Relaxed structures from a DFT study of MoCl5 adsorbed on Mo(110) precovered with 10.7 NH per nm²

They can include metastable forms and reference structures, such as a clean host or a free molecule. Learned potentials proposed many of the starting structures, and made any amorphous part.

A slab (Cl5H12Mo65N12), relaxed in rev-vdW-DF2 with the first 32 atoms held:
94
Lattice="10.9074 0 0 -3.6358 10.2836 0 0 0 27.5" pbc="T T F"
Mo 0 0 6
Mo 2.727 0 6
Mo 5.454 0 6
Mo 8.181 0 6
Mo -0.909 2.571 6
Mo 1.818 2.571 6
Mo 4.545 2.571 6
Mo 7.272 2.571 6
Mo -1.818 5.142 6
Mo 0.909 5.142 6
Mo 3.636 5.142 6
Mo 6.363 5.142 6
Mo -2.727 7.713 6
Mo 0 7.713 6
Mo 2.727 7.713 6
Mo 5.454 7.713 6
Mo 0.909 1.285 8.226
Mo 3.636 1.285 8.226
Mo 6.363 1.285 8.226
Mo 9.089 1.285 8.226
Mo 0 3.856 8.226
Mo 2.727 3.856 8.226
Mo 5.454 3.856 8.226
Mo 8.181 3.856 8.226
Mo -0.909 6.427 8.226
Mo 1.818 6.427 8.226
Mo 4.545 6.427 8.226
Mo 7.272 6.427 8.226
Mo -1.818 8.998 8.226
Mo 0.909 8.998 8.226
Mo 3.636 8.998 8.226
Mo 6.363 8.998 8.226
Mo 2.712 0.073 10.415
Mo 1.796 2.643 10.416
Mo 0.897 5.214 10.437
Mo 2.727 7.711 10.436
Mo -0.029 7.778 10.426
Mo 1.813 10.281 10.434
Mo 10.863 0.009 10.462
Mo 7.28 2.537 10.47
Mo 4.552 2.587 10.478
Mo 9.943 2.606 10.475
Mo 6.371 5.106 10.506
Mo 3.641 5.154 10.462
Mo 9.047 5.183 10.453
Mo 5.468 7.663 10.504
Mo 8.149 7.721 10.452
Mo 4.567 10.239 10.53
Mo 0.811 1.68 12.619
Mo -0.168 4.26 12.637
Mo -1.895 9.374 12.617
Mo 6.309 1.147 12.719
Mo 3.522 1.364 12.729
Mo 5.375 3.71 12.681
Mo 2.568 3.928 12.74
Mo 1.709 6.49 12.678
Mo -1.052 6.81 12.66
Mo 3.632 8.833 12.734
Mo 0.871 9.064 12.727
Mo 8.221 3.394 12.791
Mo 4.453 6.358 12.784
Mo 6.486 8.607 12.819
Mo 9.195 0.851 12.905
Mo 7.332 5.972 12.856
N 0.172 0.021 13.71
N -0.763 2.576 13.711
N -1.803 5.106 13.75
N -2.652 7.724 13.724
N 5.033 2.083 13.945
N 2.327 9.78 13.949
N 7.725 1.801 14.045
N 2.193 2.306 13.98
N 1.257 4.916 13.954
N 0.44 7.449 13.954
N -0.468 10.022 13.964
N 5.054 9.369 14.13
Cl 4.083 4.627 14.49
H -0.79 2.601 14.741
H -3.442 10.243 14.741
H -1.771 5.131 14.782
H -2.645 7.758 14.759
H 4.982 10.134 14.847
H 5.023 2.129 14.97
H 2.162 2.34 15.006
H 1.244 4.989 14.979
H 0.438 7.443 14.982
H 2.382 9.799 14.981
H -0.506 10.029 14.99
H 7.588 1.788 15.066
Cl 6.646 5.857 15.328
Mo 4.992 7.758 15.315
Cl 6.869 8.77 16.462
Cl 3.72 9.496 16.62
Cl 3.74 6.446 16.792

A slab (Cl5H12Mo65N12, net moment 1.1 μB), relaxed in rev-vdW-DF2 with the first 32 atoms held:
94
Lattice="10.9074 0 0 -3.6358 10.2836 0 0 0 27.5" pbc="T T F"
Mo 0 0 6
Mo 2.727 0 6
Mo 5.454 0 6
Mo 8.181 0 6
Mo -0.909 2.571 6
Mo 1.818 2.571 6
Mo 4.545 2.571 6
Mo 7.272 2.571 6
Mo -1.818 5.142 6
Mo 0.909 5.142 6
Mo 3.636 5.142 6
Mo 6.363 5.142 6
Mo -2.727 7.713 6
Mo 0 7.713 6
Mo 2.727 7.713 6
Mo 5.454 7.713 6
Mo 0.909 1.285 8.226
Mo 3.636 1.285 8.226
Mo 6.363 1.285 8.226
Mo 9.089 1.285 8.226
Mo 0 3.856 8.226
Mo 2.727 3.856 8.226
Mo 5.454 3.856 8.226
Mo 8.181 3.856 8.226
Mo -0.909 6.427 8.226
Mo 1.818 6.427 8.226
Mo 4.545 6.427 8.226
Mo 7.272 6.427 8.226
Mo -1.818 8.998 8.226
Mo 0.909 8.998 8.226
Mo 3.636 8.998 8.226
Mo 6.363 8.998 8.226
Mo 5.456 0.01 10.437
Mo 8.18 0.016 10.421
Mo 1.746 2.554 10.428
Mo 4.473 2.568 10.424
Mo 7.208 2.564 10.404
Mo 9.936 2.566 10.426
Mo 9.062 5.167 10.423
Mo 0.863 5.186 10.486
Mo 3.604 5.174 10.47
Mo 6.316 5.187 10.476
Mo -2.689 7.723 10.454
Mo 2.763 7.728 10.52
Mo 5.508 7.704 10.516
Mo -0.915 10.264 10.461
Mo 7.265 10.271 10.46
Mo 0.044 7.7 10.556
Mo 5.062 3.805 12.635
Mo 7.841 3.807 12.561
Mo -0.363 3.881 12.636
Mo 2.373 3.852 12.633
Mo 3.539 1.347 12.707
Mo 6.284 1.319 12.733
Mo 0.837 1.392 12.683
Mo 7.725 6.468 12.684
Mo 1.013 9.137 12.732
Mo 3.773 9.073 12.658
Mo 6.516 9.054 12.68
Mo 9.051 1.342 12.757
Mo -1.795 9.132 12.784
Mo 2.307 6.464 12.907
Mo -0.428 6.577 13.035
Mo 5.084 6.461 13.055
N 6.484 4.965 13.631
N -1.776 5.095 13.668
N 0.988 5.01 13.787
N 3.718 4.962 13.826
N -0.474 2.32 13.947
N 2.209 2.296 13.927
N 7.684 2.292 13.941
N 4.938 2.246 13.966
N 1.042 7.591 14.035
N 3.648 7.559 13.965
N -0.338 10.005 13.965
N 2.48 9.979 13.955
H 6.585 4.924 14.655
H 9.063 5.063 14.697
H 1.014 4.946 14.815
H 3.669 4.856 14.85
Cl 5.466 10.048 14.817
H 2.098 2.212 14.947
H -0.436 2.29 14.975
H 4.875 2.265 14.991
H 7.66 2.353 14.967
H 3.61 7.719 14.978
H 2.467 9.93 14.982
H -0.406 10.105 14.986
H 0.994 7.702 15.054
Mo 7.629 8.829 15.152
Cl 5.986 6.988 15.355
Cl -1.388 7.335 15.531
Cl 1.32 0.491 16.174
Cl 7.176 8.443 17.554

A slab (Cl5H12Mo65N12, net moment 2.6 μB), relaxed in rev-vdW-DF2 with the first 32 atoms held:
94
Lattice="10.9074 0 0 -3.6358 10.2836 0 0 0 27.5" pbc="T T F"
Mo 0 0 6
Mo 2.727 0 6
Mo 5.454 0 6
Mo 8.181 0 6
Mo -0.909 2.571 6
Mo 1.818 2.571 6
Mo 4.545 2.571 6
Mo 7.272 2.571 6
Mo -1.818 5.142 6
Mo 0.909 5.142 6
Mo 3.636 5.142 6
Mo 6.363 5.142 6
Mo -2.727 7.713 6
Mo 0 7.713 6
Mo 2.727 7.713 6
Mo 5.454 7.713 6
Mo 0.909 1.285 8.226
Mo 3.636 1.285 8.226
Mo 6.363 1.285 8.226
Mo 9.089 1.285 8.226
Mo 0 3.856 8.226
Mo 2.727 3.856 8.226
Mo 5.454 3.856 8.226
Mo 8.181 3.856 8.226
Mo -0.909 6.427 8.226
Mo 1.818 6.427 8.226
Mo 4.545 6.427 8.226
Mo 7.272 6.427 8.226
Mo -1.818 8.998 8.226
Mo 0.909 8.998 8.226
Mo 3.636 8.998 8.226
Mo 6.363 8.998 8.226
Mo 8.142 0.075 10.444
Mo 0.922 5.09 10.45
Mo 6.343 5.222 10.437
Mo 0.01 7.671 10.434
Mo 5.43 7.787 10.419
Mo 0.006 0.023 10.47
Mo 5.395 0.03 10.483
Mo 1.833 2.527 10.488
Mo -0.902 2.582 10.484
Mo 4.501 2.59 10.472
Mo 7.243 2.645 10.452
Mo -1.803 5.15 10.487
Mo 3.596 5.154 10.455
Mo -2.716 7.727 10.474
Mo 2.674 7.729 10.461
Mo -0.895 10.253 10.465
Mo 4.411 6.879 12.645
Mo 0.872 1.06 12.749
Mo 8.974 1.368 12.732
Mo 6.197 1.708 12.694
Mo 5.327 4.279 12.655
Mo 1.864 6.083 12.686
Mo -0.898 6.217 12.715
Mo 7.17 6.508 12.745
Mo 0.945 8.633 12.705
Mo -1.821 8.778 12.674
Mo 6.233 9.074 12.698
Mo 3.48 9.428 12.684
Mo 3.639 0.913 12.827
Mo 2.773 3.514 12.759
Mo 0.024 3.667 12.816
Mo 8.089 3.941 12.754
N 5.423 0.012 13.742
N 4.548 2.629 13.739
N 3.691 5.214 13.672
N 2.688 7.737 13.717
N -3.134 9.693 13.899
N 7.661 2.322 13.998
N -1.305 4.652 13.991
N 6.768 4.899 13.994
N -2.174 7.21 13.957
N 5.859 7.474 13.982
N 4.943 10.033 13.982
N -0.383 2.026 14.082
H 3.683 5.21 14.702
H 2.71 7.707 14.747
H 9.815 2.106 14.844
H 4.535 2.627 14.771
H 1.786 10.262 14.774
H -3.238 9.64 14.926
H 7.65 2.348 15.028
Cl 1.597 3.94 15.05
H -1.376 4.634 15.02
H 6.743 4.901 15.021
H -2.25 7.255 14.98
H 5.847 7.543 15.007
H 5.005 10.062 15.009
Cl 2.862 0.703 15.299
Mo 0.752 1.858 16.107
Cl 9.7 3.038 16.873
Cl 7.064 10.108 16.893
Cl 1.948 2.338 18.018

A slab (Cl5H12Mo65N12, net moment 1.1 μB), relaxed in rev-vdW-DF2 with the first 32 atoms held:
94
Lattice="10.9074 0 0 -3.6358 10.2836 0 0 0 27.5" pbc="T T F"
Mo 0 0 6
Mo 2.727 0 6
Mo 5.454 0 6
Mo 8.181 0 6
Mo -0.909 2.571 6
Mo 1.818 2.571 6
Mo 4.545 2.571 6
Mo 7.272 2.571 6
Mo -1.818 5.142 6
Mo 0.909 5.142 6
Mo 3.636 5.142 6
Mo 6.363 5.142 6
Mo -2.727 7.713 6
Mo 0 7.713 6
Mo 2.727 7.713 6
Mo 5.454 7.713 6
Mo 0.909 1.285 8.226
Mo 3.636 1.285 8.226
Mo 6.363 1.285 8.226
Mo 9.089 1.285 8.226
Mo 0 3.856 8.226
Mo 2.727 3.856 8.226
Mo 5.454 3.856 8.226
Mo 8.181 3.856 8.226
Mo -0.909 6.427 8.226
Mo 1.818 6.427 8.226
Mo 4.545 6.427 8.226
Mo 7.272 6.427 8.226
Mo -1.818 8.998 8.226
Mo 0.909 8.998 8.226
Mo 3.636 8.998 8.226
Mo 6.363 8.998 8.226
Mo 9.96 2.603 10.428
Mo 0.909 5.165 10.434
Mo -0.011 7.73 10.437
Mo 4.521 10.262 10.412
Mo 2.675 0.027 10.476
Mo 5.435 0.006 10.455
Mo 10.855 0.012 10.496
Mo 1.774 2.602 10.479
Mo 4.537 2.585 10.489
Mo 7.264 2.593 10.454
Mo 3.656 5.146 10.491
Mo 6.368 5.139 10.471
Mo 9.048 5.161 10.462
Mo 2.73 7.71 10.452
Mo 5.443 7.704 10.457
Mo 8.15 7.713 10.464
Mo 6.239 1.142 12.649
Mo 8.832 1.188 12.647
Mo 0.673 1.508 12.746
Mo 8.252 3.771 12.697
Mo -0.03 4.149 12.67
Mo 1.816 6.501 12.736
Mo 7.3 6.488 12.722
Mo -0.901 6.595 12.652
Mo 0.831 9.044 12.731
Mo 6.331 9.051 12.719
Mo -1.881 9.183 12.703
Mo 3.472 1.321 12.756
Mo 5.464 3.731 12.756
Mo 2.666 3.902 12.763
Mo 4.559 6.316 12.764
Mo 3.616 8.897 12.768
N 9.929 2.607 13.763
N 4.994 2.085 13.935
N 0.493 7.415 13.949
N -3.217 10.096 13.929
N 2.163 2.262 13.988
N 4.155 4.681 13.981
N 1.37 4.869 13.978
N -2.199 7.332 14.013
N 3.25 7.278 14.002
N 2.283 9.86 13.957
N 4.982 9.932 13.99
N -0.467 9.979 13.985
H -2.115 8.137 14.687
H 9.903 2.687 14.793
Cl 7.142 3.811 14.902
Cl 6.055 7.099 14.876
H 4.968 2.117 14.961
H 2.119 2.309 15.013
H 4.117 4.737 15.007
H 1.227 4.907 14.996
H 3.186 7.273 15.026
H 0.349 7.42 14.968
H 2.201 9.945 14.976
H 4.996 9.946 15.017
H -0.553 9.957 15.008
H -3.268 10.105 14.957
Mo 8.263 5.922 15.448
Cl -0.816 4.69 16.296
Cl -1.719 7.872 16.701
Cl 7.084 5.561 17.465

A slab (Cl5H12Mo65N12, net moment 2.1 μB), relaxed in rev-vdW-DF2 with the first 32 atoms held:
94
Lattice="10.9074 0 0 -3.6358 10.2836 0 0 0 27.5" pbc="T T F"
Mo 0 0 6
Mo 2.727 0 6
Mo 5.454 0 6
Mo 8.181 0 6
Mo -0.909 2.571 6
Mo 1.818 2.571 6
Mo 4.545 2.571 6
Mo 7.272 2.571 6
Mo -1.818 5.142 6
Mo 0.909 5.142 6
Mo 3.636 5.142 6
Mo 6.363 5.142 6
Mo -2.727 7.713 6
Mo 0 7.713 6
Mo 2.727 7.713 6
Mo 5.454 7.713 6
Mo 0.909 1.285 8.226
Mo 3.636 1.285 8.226
Mo 6.363 1.285 8.226
Mo 9.089 1.285 8.226
Mo 0 3.856 8.226
Mo 2.727 3.856 8.226
Mo 5.454 3.856 8.226
Mo 8.181 3.856 8.226
Mo -0.909 6.427 8.226
Mo 1.818 6.427 8.226
Mo 4.545 6.427 8.226
Mo 7.272 6.427 8.226
Mo -1.818 8.998 8.226
Mo 0.909 8.998 8.226
Mo 3.636 8.998 8.226
Mo 6.363 8.998 8.226
Mo 1.828 2.529 10.445
Mo 0.918 5.099 10.446
Mo 0.009 7.669 10.443
Mo -0.899 10.241 10.443
Mo 0.004 0.016 10.484
Mo 5.412 0.021 10.46
Mo 8.151 0.077 10.45
Mo -0.906 2.589 10.488
Mo 4.504 2.59 10.464
Mo 7.242 2.648 10.458
Mo -1.814 5.155 10.49
Mo 3.595 5.161 10.464
Mo 6.334 5.214 10.454
Mo -2.722 7.728 10.481
Mo 2.684 7.733 10.458
Mo 5.424 7.788 10.451
Mo 3.675 0.91 12.712
Mo 0.92 1.077 12.724
Mo 8.997 1.376 12.744
Mo 6.227 1.702 12.689
Mo 2.765 3.48 12.712
Mo 0.011 3.649 12.732
Mo 5.32 4.272 12.691
Mo 1.853 6.05 12.707
Mo -0.9 6.218 12.729
Mo 7.183 6.508 12.735
Mo 4.406 6.842 12.678
Mo 0.944 8.625 12.706
Mo -1.808 8.789 12.72
Mo 6.27 9.082 12.746
Mo 3.497 9.411 12.673
Mo 8.085 3.941 12.773
N 5.416 0.009 13.718
N 4.507 2.585 13.73
N 3.596 5.158 13.716
N 2.681 7.729 13.702
N -0.349 2.06 13.982
N 7.68 2.314 14.014
N -1.255 4.638 13.994
N 6.765 4.906 14.013
N -2.171 7.212 13.978
N 5.868 7.461 13.98
N -3.075 9.776 13.973
N 4.947 10.041 13.975
H 3.629 5.191 14.749
H 2.724 7.708 14.737
H 4.534 2.568 14.761
H 1.855 10.248 14.75
H -0.457 2.035 15.003
H 7.654 2.287 15.042
H -1.344 4.658 15.016
H 6.728 4.989 15.039
H -2.318 7.236 14.996
H 5.915 7.394 15.007
H -3.207 9.785 14.994
H 4.876 10.127 14.997
Cl 3.615 6.742 16.736
Cl 3.16 9.976 16.943
Cl 6.416 10.279 16.997
Cl 6.838 7.038 17.187
Mo 4.967 8.504 17.501
Cl 4.796 8.475 19.718

A slab (H12Mo64N12), relaxed in rev-vdW-DF2 with the first 32 atoms held:
88
Lattice="10.9074 0 0 -3.6358 10.2836 0 0 0 27.5" pbc="T T F"
Mo 0 0 6
Mo 2.727 0 6
Mo 5.454 0 6
Mo 8.181 0 6
Mo -0.909 2.571 6
Mo 1.818 2.571 6
Mo 4.545 2.571 6
Mo 7.272 2.571 6
Mo -1.818 5.142 6
Mo 0.909 5.142 6
Mo 3.636 5.142 6
Mo 6.363 5.142 6
Mo -2.727 7.713 6
Mo 0 7.713 6
Mo 2.727 7.713 6
Mo 5.454 7.713 6
Mo 0.909 1.285 8.226
Mo 3.636 1.285 8.226
Mo 6.363 1.285 8.226
Mo 9.089 1.285 8.226
Mo 0 3.856 8.226
Mo 2.727 3.856 8.226
Mo 5.454 3.856 8.226
Mo 8.181 3.856 8.226
Mo -0.909 6.427 8.226
Mo 1.818 6.427 8.226
Mo 4.545 6.427 8.226
Mo 7.272 6.427 8.226
Mo -1.818 8.998 8.226
Mo 0.909 8.998 8.226
Mo 3.636 8.998 8.226
Mo 6.363 8.998 8.226
Mo 7.271 2.582 10.445
Mo 9.968 2.594 10.423
Mo 6.352 5.139 10.409
Mo 0.91 5.177 10.442
Mo 5.436 7.715 10.438
Mo 4.527 10.267 10.426
Mo 2.682 0.036 10.48
Mo 5.434 0.005 10.463
Mo 10.863 0.015 10.506
Mo 1.784 2.608 10.484
Mo 4.542 2.592 10.494
Mo 9.058 5.146 10.453
Mo 3.649 5.161 10.49
Mo -0.024 7.732 10.47
Mo 2.72 7.72 10.456
Mo 8.147 7.702 10.474
Mo 8.218 3.822 12.608
Mo 7.279 6.462 12.642
Mo 6.267 1.137 12.675
Mo 8.841 1.196 12.679
Mo 5.482 3.717 12.7
Mo -0.037 4.159 12.671
Mo 4.612 6.305 12.71
Mo -0.914 6.609 12.692
Mo 6.348 9.031 12.706
Mo -1.87 9.181 12.742
Mo 3.495 1.317 12.765
Mo 0.695 1.538 12.75
Mo 2.656 3.893 12.76
Mo 1.82 6.497 12.765
Mo 3.641 8.873 12.78
Mo 0.847 9.043 12.762
N 9.881 2.663 13.789
N -2.339 7.43 13.931
N -3.222 10.113 13.924
N 5.066 2.131 13.954
N 2.197 2.265 14.008
N 4.224 4.694 13.95
N 1.361 4.858 14.012
N 3.338 7.249 14.012
N 0.48 7.402 13.992
N 2.314 9.851 13.983
N 5.019 9.884 14.002
N -0.454 9.977 14.021
H 9.868 2.679 14.817
H -3.318 10.132 14.946
H 4.986 2.156 14.976
H 2.174 2.29 15.035
H 4.142 4.72 14.972
H 1.342 4.891 15.038
H 3.278 7.235 15.037
H 0.414 7.436 15.016
H -2.367 7.512 14.953
H 2.246 9.938 15.002
H 5.015 9.896 15.029
H -0.497 10.006 15.047
